Relaxed surfaces of Ga4Mg3Pt17 (Pmmm)

Miller indices refer to the conventional cell with roughly a = 11.9 Å, b = 7.7 Å, c = 3.9 Å. A slab's termination, or an adsorbate's site, needn't be the most stable one. Unless it was free, the lattice is the bulk crystal's, which may come from another functional.

A (321) slab (20 Ga, 15 Mg and 85 Pt atoms), relaxed in r2SCAN:
120
Lattice="11.0044 0 0 -2.6196 14.4838 0 0 0 23.5745" pbc="T T F"
Mg 0.144 14.275 6.975
Mg 5.728 4.827 7.146
Mg 2.868 9.584 7.138
Ga 4.306 2.356 7.302
Pt 9.857 2.368 7.28
Ga 0.199 4.744 7.315
Pt 2.953 4.661 7.274
Pt -1.209 7.131 7.304
Pt 1.514 7.104 7.312
Pt 4.302 7.203 7.339
Pt 7.047 7.244 7.299
Pt 0.078 9.529 7.302
Pt 5.676 9.591 7.315
Ga 8.411 9.64 7.298
Pt -1.257 11.938 7.286
Pt 4.249 12.049 7.293
Pt 6.974 12.046 7.254
Pt -2.586 14.392 7.324
Pt 1.646 2.233 7.379
Pt 8.477 4.708 7.402
Pt 1.55 12.018 7.364
Pt 2.91 14.432 7.357
Ga 5.7 14.414 7.351
Pt 7.107 2.3 7.496
Ga 1.326 0.782 9.43
Pt 3.9 0.878 9.378
Mg 8.343 12.76 9.418
Pt 5.509 3.162 9.541
Pt 4.203 5.602 9.531
Pt 6.944 5.598 9.513
Mg 0.099 8.013 9.529
Ga 5.609 8.049 9.477
Pt 8.333 8.058 9.525
Pt 1.476 10.387 9.526
Pt 6.986 10.445 9.539
Pt 4.2 10.476 9.512
Ga 2.853 12.822 9.528
Pt 0.117 12.892 9.547
Pt 9.635 0.781 9.607
Pt 0.025 3.177 9.552
Ga 8.31 3.222 9.591
Mg 2.767 3.293 9.589
Pt 1.44 5.608 9.585
Pt 9.71 5.662 9.623
Pt 2.868 8.017 9.554
Pt -1.242 10.451 9.614
Pt 5.623 12.879 9.616
Pt 6.679 0.66 9.752
Pt -1.452 13.835 11.571
Pt 5.529 6.483 11.703
Pt 4.202 8.885 11.746
Mg 5.601 11.185 11.742
Pt 2.758 1.587 11.798
Ga 5.429 1.637 11.814
Pt 8.234 1.591 11.785
Mg -0.011 1.732 11.832
Pt 1.388 4.031 11.828
Pt 4.149 4.043 11.784
Pt 9.626 4.043 11.796
Pt 6.893 4.072 11.774
Ga 2.795 6.458 11.787
Mg 8.297 6.458 11.787
Pt -1.304 8.844 11.801
Pt 1.441 8.874 11.791
Pt 6.968 8.874 11.779
Ga 0.16 11.28 11.76
Pt 2.832 11.33 11.776
Pt 8.361 11.326 11.789
Pt 1.485 13.7 11.787
Ga 6.987 13.7 11.787
Pt 0.061 6.433 11.872
Pt 4.422 13.566 12.004
Pt -1.089 12.256 13.823
Pt 5.473 0.024 14.028
Pt 10.971 0.037 13.959
Ga 2.737 0.095 14.046
Pt 4.114 2.529 14.048
Pt 6.832 2.466 13.96
Pt 9.609 2.471 14.035
Pt 2.722 4.9 14.02
Mg 5.491 4.904 14.046
Pt 8.261 4.859 14.049
Pt 1.386 7.315 14.044
Pt 4.15 7.308 13.989
Pt 6.885 7.254 13.952
Mg 2.823 9.624 13.985
Pt 5.565 9.74 14.022
Ga 8.285 9.695 13.984
Pt 0.081 9.755 14.033
Pt 6.959 12.135 13.967
Pt 1.39 2.441 14.063
Ga -0.019 4.868 14.098
Pt 9.65 7.318 14.061
Ga 4.264 12.135 14.144
Mg 8.252 0.157 14.156
Pt 1.69 12.038 14.197
Pt -1.518 10.616 16.078
Pt 4.04 0.899 16.21
Pt 1.288 5.714 16.235
Pt 8.118 8.208 16.173
Pt 3.944 10.684 16.196
Pt 0.06 12.968 16.218
Ga 8.275 12.986 16.223
Pt 1.341 0.867 16.281
Pt 9.62 0.871 16.32
Pt 6.847 0.978 16.288
Pt -0.086 3.326 16.26
Ga 8.183 3.276 16.276
Pt 5.512 3.388 16.273
Pt 9.547 5.672 16.275
Pt 4.075 5.813 16.263
Pt 6.799 5.786 16.271
Ga 5.391 8.172 16.26
Pt 2.637 8.255 16.3
Pt 6.738 10.548 16.295
Ga 1.284 10.561 16.273
Pt 5.556 13.008 16.25
Mg 2.722 3.333 16.437
Mg -0.138 8.089 16.428
Mg 2.827 13.125 16.599

A (100) slab (4 Ga, 3 Mg and 17 Pt atoms), relaxed in r2SCAN with the first 8 atoms held:
24
Lattice="3.9215 0 0 0 7.719 0 0 0 24.2649" pbc="T T F"
Pt 1.961 0 11.148
Pt 0 1.954 11.114
Pt 0 5.765 11.114
Pt 1.961 3.86 11.162
Ga 0 0 13.111
Pt 1.961 1.898 13.111
Mg 0 3.86 13.111
Pt 1.961 5.822 13.111
Ga 1.961 0 7.069
Pt 0 1.737 7.243
Pt 0 5.982 7.243
Pt 1.961 3.86 7.345
Pt 1.961 1.898 9.143
Ga 0 3.86 9.094
Pt 1.961 5.821 9.143
Mg 0 0 9.263
Pt 1.961 3.86 14.945
Pt 0 1.903 15.079
Pt 0 5.816 15.079
Pt 1.961 0 15.222
Pt 1.961 2.17 17.019
Pt 1.961 5.549 17.019
Mg 0 0 17.133
Ga 0 3.86 17.121

A (211) slab (16 Ga, 12 Mg and 68 Pt atoms), relaxed in r2SCAN with the first 34 atoms held:
96
Lattice="8.6581 0 0 3.5524 13.8049 0 0 0 26.3435" pbc="T T F"
Pt 4.356 7.353 11.149
Pt 7.099 0.401 11.232
Ga 5.217 2.592 11.41
Pt 2.664 9.481 11.402
Pt 3.519 4.732 11.666
Pt 9.591 11.677 11.672
Pt 4.329 0 11.915
Ga 1.776 6.902 11.915
Pt 2.62 2.128 12.158
Pt 8.692 9.073 12.164
Pt 9.546 4.324 12.428
Ga 6.993 11.213 12.42
Pt 5.111 13.404 12.598
Pt 7.854 6.452 12.681
Pt 6.105 8.583 12.902
Mg 8.658 1.814 12.981
Pt 6.916 3.857 13.154
Pt 4.396 10.786 13.189
Mg 5.217 6.017 13.422
Ga 11.322 12.919 13.422
Pt 6.038 1.248 13.656
Pt 3.519 8.177 13.69
Pt 4.329 3.451 13.942
Mg 10.434 10.22 13.864
Pt 2.58 5.582 14.163
Pt 8.875 12.435 14.247
Ga 3.441 0.821 14.425
Pt 9.546 7.71 14.417
Pt 1.742 2.961 14.681
Pt 7.815 9.906 14.687
Ga 8.658 5.132 14.93
Pt 6.105 12.034 14.93
Pt 0.844 0.357 15.173
Pt 6.916 7.302 15.178
Pt 4.15 0.676 7.337
Ga 2.652 2.769 7.544
Mg 8.67 9.5 7.473
Mg 5.214 13.705 7.597
Pt 9.448 4.699 7.814
Pt 7.206 11.866 7.815
Pt 7.874 6.924 8.011
Pt 6.118 9.094 8.21
Pt 8.917 2.1 8.255
Ga 6.954 4.344 8.427
Pt 4.474 11.238 8.404
Pt 5.301 6.521 8.64
Pt 11.471 13.394 8.708
Pt 6.14 1.778 8.901
Ga 3.608 8.726 8.906
Pt 4.425 3.923 9.029
Pt 10.521 10.829 9.016
Pt 2.725 6.118 9.324
Ga 9.012 12.951 9.269
Pt 9.759 8.238 9.529
Pt 3.41 1.41 9.702
Pt 7.943 10.35 9.9
Mg 1.788 3.598 10.008
Pt 8.776 5.694 10.226
Pt 6.146 12.605 10.2
Ga 0.921 0.862 10.383
Mg 7.016 7.795 10.406
Pt 7.8 3.006 10.681
Pt 5.329 9.976 10.729
Mg 3.542 11.969 10.845
Pt 6.111 5.188 10.913
Pt 7.791 2.596 15.431
Ga 5.241 9.495 15.413
Pt 3.299 11.661 15.548
Pt 6.077 4.69 15.645
Pt 4.289 6.781 15.878
Mg 6.896 0.08 15.991
Pt 5.129 2.088 16.107
Pt 2.652 8.999 16.129
Mg 3.411 4.253 16.415
Ga 9.493 11.127 16.41
Pt 7.835 13.261 16.632
Pt 10.277 6.406 16.693
Pt 2.509 1.706 16.927
Mg 8.599 8.434 17.203
Pt 9.42 3.818 17.284
Pt 7.077 10.661 17.283
Pt 7.714 5.873 17.441
Pt 5.903 8.157 17.595
Pt 8.629 1.233 17.719
Ga 5.185 12.885 17.678
Pt 4.42 10.42 17.769
Ga 6.906 3.315 17.952
Pt 5.163 5.525 18.137
Pt 11.28 12.53 18.115
Ga 3.373 7.593 18.314
Pt 6.051 0.856 18.427
Pt 10.45 9.986 18.433
Pt 4.39 2.996 18.58
Pt 2.625 5.131 18.786
Pt 3.435 0.345 18.983
Mg 8.708 12.078 18.995

A (110) slab (16 Ga, 12 Mg and 68 Pt atoms), relaxed in r2SCAN:
96
Lattice="7.843 0 0 0 14.1868 0 0 0 27.2728" pbc="T T F"
Ga 3.923 4.977 7.398
Pt 5.86 11.763 7.558
Pt 3.932 7.604 7.749
Pt 7.829 7.72 7.812
Pt 5.873 0.485 7.968
Pt 1.966 0.595 8.008
Pt 2.088 3.302 8.236
Pt 5.759 3.261 8.222
Ga 3.93 10.284 8.298
Ga 7.83 10.35 8.332
Pt 1.932 6.003 8.647
Pt 5.912 5.981 8.637
Pt 0.018 13.131 8.952
Pt 3.897 13.125 8.962
Mg 7.822 1.786 9.16
Pt 1.976 8.796 9.165
Pt 5.868 8.814 9.215
Mg 3.937 1.724 9.261
Pt 0 4.377 9.745
Pt 1.961 11.449 9.797
Pt 3.927 4.356 9.968
Pt 5.885 11.539 10.107
Mg 3.926 7.057 10.313
Mg 7.839 7.079 10.337
Ga 1.952 14.152 10.45
Ga 5.891 14.154 10.484
Pt 0.007 9.764 10.924
Pt 3.917 9.773 10.916
Pt 1.922 2.696 10.976
Pt 5.924 2.686 10.973
Pt 1.913 5.435 11.409
Pt 5.934 5.43 11.414
Mg 0.052 12.39 11.609
Mg 3.873 12.395 11.607
Pt 0.007 0.934 11.857
Pt 3.917 0.951 11.882
Pt 1.971 8.134 11.945
Pt 5.871 8.129 11.962
Ga 0.004 3.78 12.531
Ga 3.918 3.732 12.583
Pt 1.956 10.778 12.634
Pt 5.894 10.795 12.673
Pt 3.923 6.411 13
Pt 0.001 6.479 13.02
Pt 1.967 13.585 13.123
Pt 5.878 13.589 13.129
Pt 1.961 2.096 13.634
Pt 5.883 2.104 13.639
Ga 3.923 9.182 13.622
Ga 0.002 9.205 13.651
Pt 1.956 4.798 14.144
Pt 5.889 4.802 14.149
Pt 3.923 11.908 14.253
Pt 0.002 11.975 14.273
Pt 1.973 7.591 14.6
Pt 5.877 7.609 14.639
Ga 3.926 0.419 14.741
Ga 7.839 0.468 14.69
Pt 1.949 10.258 15.311
Pt 5.892 10.253 15.327
Pt 7.839 3.249 15.391
Pt 3.929 3.265 15.415
Mg 3.973 5.996 15.664
Mg 7.795 5.991 15.666
Pt 2.012 12.957 15.859
Pt 5.834 12.951 15.864
Pt 2.002 1.514 16.3
Pt 5.843 1.504 16.297
Pt 3.928 8.623 16.349
Pt 7.838 8.613 16.356
Ga 1.969 4.233 16.789
Ga 5.874 4.235 16.823
Mg 3.917 11.308 16.936
Mg 0.005 11.33 16.96
Pt 1.964 6.848 17.166
Pt 0.005 14.031 17.304
Pt 5.882 6.938 17.476
Pt 3.921 14.01 17.527
Mg 0.016 2.476 18.012
Mg 3.901 2.414 18.112
Pt 1.946 9.573 18.058
Pt 5.897 9.591 18.108
Pt 3.94 5.256 18.321
Pt 7.819 5.262 18.311
Pt 1.991 12.406 18.636
Pt 5.854 12.383 18.626
Ga 3.909 8.037 18.941
Pt 6.01 0.898 19.037
Ga 0.008 8.103 18.974
Pt 1.838 0.939 19.05
Pt 5.887 3.605 19.264
Pt 1.951 3.715 19.305
Pt 3.908 10.667 19.461
Pt 0.01 10.782 19.524
Pt 1.938 6.624 19.715
Ga 0.002 13.41 19.875

A (321) slab (16 Ga, 12 Mg and 68 Pt atoms), relaxed in r2SCAN:
96
Lattice="11.0044 0 0 -2.6196 14.4838 0 0 0 21.3139" pbc="T T F"
Mg 0.192 14.258 6.939
Mg 5.77 4.827 7.119
Mg 2.911 9.559 7.115
Pt 7.151 7.222 7.247
Ga 8.441 9.62 7.237
Pt 9.793 2.236 7.291
Ga 4.325 2.401 7.261
Ga 0.233 4.669 7.282
Pt 3.005 4.665 7.286
Pt -1.114 7.023 7.27
Pt 1.595 7.104 7.313
Pt 0.111 9.479 7.272
Pt 5.734 9.55 7.349
Pt -1.232 11.893 7.259
Pt 4.302 11.991 7.254
Pt 7.015 12.028 7.264
Pt -2.515 14.347 7.346
Ga 5.734 14.412 7.341
Pt 1.654 2.227 7.401
Pt 4.39 7.186 7.412
Pt 1.591 11.99 7.366
Pt 3 14.377 7.387
Pt 7.05 2.309 7.479
Pt 8.503 4.623 7.451
Pt 3.906 0.903 9.272
Ga 1.354 0.757 9.474
Pt -0.008 3.167 9.509
Pt 1.427 5.572 9.537
Pt 6.925 5.64 9.494
Mg 0.116 7.995 9.508
Ga 5.633 8.047 9.546
Pt 8.337 8.057 9.477
Pt 1.463 10.364 9.543
Pt 4.202 10.471 9.487
Mg 8.369 12.749 9.45
Ga 2.931 12.795 9.489
Pt 0.101 12.895 9.461
Ga 8.272 3.147 9.628
Pt 5.518 3.183 9.558
Mg 2.781 3.293 9.582
Pt 4.191 5.592 9.597
Pt 9.705 5.67 9.606
Pt 2.861 8.008 9.562
Pt -1.24 10.419 9.563
Pt 7.003 10.471 9.553
Pt 5.618 12.901 9.601
Pt 9.711 0.734 9.673
Pt 6.734 0.725 9.796
Pt 1.651 13.759 11.518
Pt -1.326 13.75 11.641
Pt 2.767 1.583 11.713
Pt -1.321 8.814 11.707
Pt 4.194 8.892 11.717
Mg 5.604 11.191 11.731
Ga 0.113 11.337 11.686
Ga 5.454 1.689 11.825
Pt 1.382 4.013 11.761
Pt 4.183 4.013 11.827
Pt 6.922 4.12 11.771
Pt 9.625 4.065 11.751
Pt 0.048 6.426 11.837
Ga 2.752 6.437 11.768
Pt 5.524 6.476 11.752
Mg 8.269 6.489 11.806
Pt 1.459 8.844 11.82
Pt 6.958 8.912 11.777
Pt 2.867 11.3 11.756
Pt 8.393 11.317 11.805
Ga 7.031 13.727 11.84
Pt 8.284 1.588 11.853
Mg 0.016 1.734 11.864
Pt 4.479 13.581 12.042
Pt 1.335 12.175 13.835
Pt 5.385 0.107 13.927
Pt 6.793 2.494 13.948
Pt 3.995 7.298 13.902
Pt -0.118 9.861 13.863
Pt 6.731 12.257 13.913
Ga 2.651 0.072 13.973
Pt 10.9 0.136 13.968
Pt 1.37 2.456 14.05
Pt 2.651 4.934 13.964
Pt 8.274 5.005 14.042
Pt 6.79 7.38 14.001
Pt 9.499 7.461 14.044
Pt 5.38 9.819 14.028
Ga 8.152 9.815 14.032
Pt -1.408 12.248 14.023
Pt 4.083 2.493 14.06
Pt 9.617 2.591 14.055
Ga -0.056 4.864 14.077
Pt 1.233 7.262 14.067
Ga 4.06 12.083 14.053
Mg 5.474 4.924 14.199
Mg 2.615 9.657 14.195
Mg 8.193 0.225 14.375

A (321) slab with CO added as an adsorbate (1 C, 16 Ga, 12 Mg, 1 O and 68 Pt atoms), relaxed in r2SCAN with the first 48 atoms held:
98
Lattice="11.0044 0 0 -2.6196 14.4838 0 0 0 21.3139" pbc="T T F"
Mg 0.192 14.258 5.689
Mg 5.77 4.827 5.869
Mg 2.911 9.559 5.865
Pt 9.793 2.236 6.041
Ga 4.325 2.401 6.011
Ga 0.233 4.669 6.032
Pt 3.005 4.665 6.036
Pt -1.114 7.023 6.02
Pt 7.151 7.222 5.997
Pt 0.111 9.479 6.022
Ga 8.441 9.62 5.987
Pt -1.232 11.893 6.009
Pt 4.302 11.991 6.004
Pt 7.015 12.028 6.014
Pt 1.595 7.104 6.063
Pt 5.734 9.55 6.099
Pt 1.591 11.99 6.116
Pt -2.515 14.347 6.096
Pt 3 14.377 6.137
Ga 5.734 14.412 6.091
Pt 1.654 2.227 6.151
Pt 7.05 2.309 6.229
Pt 8.503 4.623 6.201
Pt 4.39 7.186 6.162
Pt 3.906 0.903 8.022
Ga 1.354 0.757 8.224
Pt 6.925 5.64 8.244
Pt 8.337 8.057 8.227
Pt 4.202 10.471 8.237
Mg 8.369 12.749 8.2
Ga 2.931 12.795 8.239
Pt 0.101 12.895 8.211
Pt -0.008 3.167 8.259
Pt 5.518 3.183 8.308
Mg 2.781 3.293 8.332
Pt 1.427 5.572 8.287
Pt 4.191 5.592 8.347
Mg 0.116 7.995 8.258
Pt 2.861 8.008 8.312
Ga 5.633 8.047 8.296
Pt -1.24 10.419 8.313
Pt 1.463 10.364 8.293
Pt 7.003 10.471 8.303
Pt 9.711 0.734 8.423
Ga 8.272 3.147 8.378
Pt 9.705 5.67 8.356
Pt 5.618 12.901 8.351
Pt 6.734 0.725 8.546
Pt 1.644 13.761 10.268
Ga 0.109 11.336 10.434
Pt -1.327 13.744 10.392
Pt 2.76 1.588 10.457
Pt 1.394 4.031 10.527
Pt 6.908 4.121 10.523
Pt 9.623 4.06 10.49
Ga 2.761 6.433 10.539
Pt 5.502 6.477 10.523
Mg 8.267 6.487 10.543
Pt -1.326 8.819 10.457
Pt 4.178 8.88 10.486
Pt 6.946 8.906 10.519
Mg 5.591 11.186 10.477
Pt 2.857 11.298 10.505
Pt 8.377 11.316 10.546
Pt 8.286 1.586 10.599
Mg 0.018 1.739 10.607
Ga 5.437 1.7 10.559
Pt 4.161 4.034 10.588
Pt 0.055 6.428 10.618
Pt 1.449 8.827 10.571
Ga 7.027 13.726 10.583
Pt 4.473 13.583 10.789
Pt -0.108 9.854 12.616
Pt 1.318 12.184 12.585
Ga 2.641 0.059 12.721
Pt 5.378 0.115 12.667
Pt 10.904 0.124 12.71
Pt 6.792 2.489 12.686
Pt 4.002 7.303 12.749
Pt 6.807 7.379 12.742
Pt 6.718 12.268 12.655
Pt 1.376 2.43 12.789
Pt 4.086 2.497 12.807
Pt 9.62 2.579 12.797
Ga -0.08 4.842 12.788
Pt 2.629 4.922 12.834
Pt 8.277 5.002 12.774
Pt 9.492 7.474 12.787
Pt 5.394 9.819 12.771
Ga 8.142 9.826 12.784
Ga 4.055 12.088 12.801
Pt -1.433 12.218 12.769
Mg 5.496 4.914 12.941
Pt 1.205 7.301 12.93
Mg 2.62 9.69 12.918
Mg 8.191 0.226 13.126
C 2.749 6.523 14.209
O 2.743 6.539 15.391

A (321) slab with CO added as an adsorbate (1 C, 16 Ga, 12 Mg, 1 O and 68 Pt atoms), relaxed in r2SCAN with the first 48 atoms held:
98
Lattice="11.0044 0 0 -2.6196 14.4838 0 0 0 21.3139" pbc="T T F"
Mg 0.192 14.258 5.689
Mg 5.77 4.827 5.869
Mg 2.911 9.559 5.865
Pt 9.793 2.236 6.041
Ga 4.325 2.401 6.011
Ga 0.233 4.669 6.032
Pt 3.005 4.665 6.036
Pt -1.114 7.023 6.02
Pt 7.151 7.222 5.997
Pt 0.111 9.479 6.022
Ga 8.441 9.62 5.987
Pt -1.232 11.893 6.009
Pt 4.302 11.991 6.004
Pt 7.015 12.028 6.014
Pt 1.595 7.104 6.063
Pt 5.734 9.55 6.099
Pt 1.591 11.99 6.116
Pt -2.515 14.347 6.096
Pt 3 14.377 6.137
Ga 5.734 14.412 6.091
Pt 1.654 2.227 6.151
Pt 7.05 2.309 6.229
Pt 8.503 4.623 6.201
Pt 4.39 7.186 6.162
Pt 3.906 0.903 8.022
Ga 1.354 0.757 8.224
Pt 6.925 5.64 8.244
Pt 8.337 8.057 8.227
Pt 4.202 10.471 8.237
Mg 8.369 12.749 8.2
Ga 2.931 12.795 8.239
Pt 0.101 12.895 8.211
Pt -0.008 3.167 8.259
Pt 5.518 3.183 8.308
Mg 2.781 3.293 8.332
Pt 1.427 5.572 8.287
Pt 4.191 5.592 8.347
Mg 0.116 7.995 8.258
Pt 2.861 8.008 8.312
Ga 5.633 8.047 8.296
Pt -1.24 10.419 8.313
Pt 1.463 10.364 8.293
Pt 7.003 10.471 8.303
Pt 9.711 0.734 8.423
Ga 8.272 3.147 8.378
Pt 9.705 5.67 8.356
Pt 5.618 12.901 8.351
Pt 6.734 0.725 8.546
Pt 1.628 13.75 10.282
Ga 0.114 11.343 10.441
Pt -1.379 13.771 10.394
Pt 2.759 1.584 10.475
Pt 1.389 3.994 10.521
Pt 6.929 4.105 10.511
Pt 9.635 4.051 10.52
Ga 2.758 6.433 10.514
Pt 5.536 6.467 10.499
Pt -1.318 8.816 10.462
Pt 4.199 8.888 10.468
Pt 6.959 8.898 10.522
Mg 5.604 11.187 10.478
Pt 2.872 11.299 10.499
Pt 8.381 11.307 10.546
Pt 8.312 1.59 10.612
Ga 5.45 1.681 10.559
Pt 4.186 4.018 10.576
Pt 0.059 6.426 10.573
Mg 8.279 6.48 10.55
Pt 1.462 8.851 10.566
Ga 7.019 13.727 10.583
Mg 0.023 1.732 10.688
Pt 4.477 13.583 10.777
Pt 4.016 7.282 12.645
Pt -0.092 9.842 12.62
Pt 1.373 12.147 12.602
Ga 2.72 0.033 12.675
Pt 5.411 0.099 12.669
Pt 6.799 2.492 12.687
Pt 2.653 4.917 12.717
Pt 6.815 7.351 12.748
Pt -1.37 12.226 12.735
Pt 6.756 12.258 12.658
Pt 4.096 2.493 12.791
Ga -0.066 4.923 12.786
Pt 8.283 4.98 12.785
Pt 1.266 7.267 12.801
Pt 9.525 7.434 12.788
Pt 5.416 9.811 12.767
Ga 8.175 9.783 12.768
Ga 4.081 12.074 12.802
Pt 10.938 0.091 12.872
Pt 1.393 2.444 12.94
Pt 9.615 2.567 12.924
Mg 2.65 9.646 12.946
Mg 5.483 4.918 12.963
Mg 8.171 0.197 13.113
C -0.05 1.695 14.26
O -0.047 1.656 15.442

A (321) slab with CO added as an adsorbate (1 C, 16 Ga, 12 Mg, 1 O and 68 Pt atoms), relaxed in r2SCAN with the first 48 atoms held:
98
Lattice="11.0044 0 0 -2.6196 14.4838 0 0 0 21.3139" pbc="T T F"
Mg 0.192 14.258 5.689
Mg 5.77 4.827 5.869
Mg 2.911 9.559 5.865
Pt 9.793 2.236 6.041
Ga 4.325 2.401 6.011
Ga 0.233 4.669 6.032
Pt 3.005 4.665 6.036
Pt -1.114 7.023 6.02
Pt 7.151 7.222 5.997
Pt 0.111 9.479 6.022
Ga 8.441 9.62 5.987
Pt -1.232 11.893 6.009
Pt 4.302 11.991 6.004
Pt 7.015 12.028 6.014
Pt 1.595 7.104 6.063
Pt 5.734 9.55 6.099
Pt 1.591 11.99 6.116
Pt -2.515 14.347 6.096
Pt 3 14.377 6.137
Ga 5.734 14.412 6.091
Pt 1.654 2.227 6.151
Pt 7.05 2.309 6.229
Pt 8.503 4.623 6.201
Pt 4.39 7.186 6.162
Pt 3.906 0.903 8.022
Ga 1.354 0.757 8.224
Pt 6.925 5.64 8.244
Pt 8.337 8.057 8.227
Pt 4.202 10.471 8.237
Mg 8.369 12.749 8.2
Ga 2.931 12.795 8.239
Pt 0.101 12.895 8.211
Pt -0.008 3.167 8.259
Pt 5.518 3.183 8.308
Mg 2.781 3.293 8.332
Pt 1.427 5.572 8.287
Pt 4.191 5.592 8.347
Mg 0.116 7.995 8.258
Pt 2.861 8.008 8.312
Ga 5.633 8.047 8.296
Pt -1.24 10.419 8.313
Pt 1.463 10.364 8.293
Pt 7.003 10.471 8.303
Pt 9.711 0.734 8.423
Ga 8.272 3.147 8.378
Pt 9.705 5.67 8.356
Pt 5.618 12.901 8.351
Pt 6.734 0.725 8.546
Pt 1.648 13.758 10.268
Ga 0.1 11.336 10.44
Pt -1.331 13.737 10.391
Pt 2.757 1.573 10.454
Pt 1.379 4.008 10.505
Pt 6.912 4.139 10.525
Pt 9.618 4.059 10.484
Ga 2.754 6.478 10.529
Mg 8.246 6.487 10.539
Pt -1.349 8.817 10.463
Pt 6.904 8.885 10.504
Mg 5.583 11.181 10.473
Pt 2.866 11.297 10.507
Pt 8.371 11.304 10.55
Pt 8.287 1.59 10.599
Mg 0.016 1.733 10.607
Ga 5.446 1.679 10.567
Pt 4.181 3.982 10.569
Pt 0.036 6.423 10.578
Pt 5.432 6.455 10.598
Pt 4.135 8.838 10.557
Pt 1.415 8.87 10.558
Ga 7.028 13.732 10.574
Pt 4.474 13.586 10.786
Pt -0.124 9.853 12.628
Pt 1.317 12.185 12.584
Pt 6.735 12.316 12.646
Ga 2.647 0.07 12.724
Pt 5.389 0.107 12.678
Pt 10.931 0.146 12.715
Pt 6.793 2.493 12.685
Pt 2.666 4.955 12.673
Pt 6.909 7.393 12.741
Pt 1.382 2.464 12.786
Pt 4.085 2.489 12.811
Pt 9.631 2.592 12.795
Ga -0.029 4.871 12.814
Pt 8.294 4.989 12.778
Pt 1.282 7.278 12.781
Pt 9.581 7.41 12.773
Ga 8.169 9.806 12.783
Pt 5.451 9.879 12.771
Ga 4.063 12.104 12.803
Pt -1.435 12.224 12.769
Mg 5.514 4.907 12.932
Pt 4.12 7.366 12.94
Mg 2.625 9.701 12.887
Mg 8.202 0.243 13.122
C 3.81 7.16 14.748
O 3.662 7.074 15.883
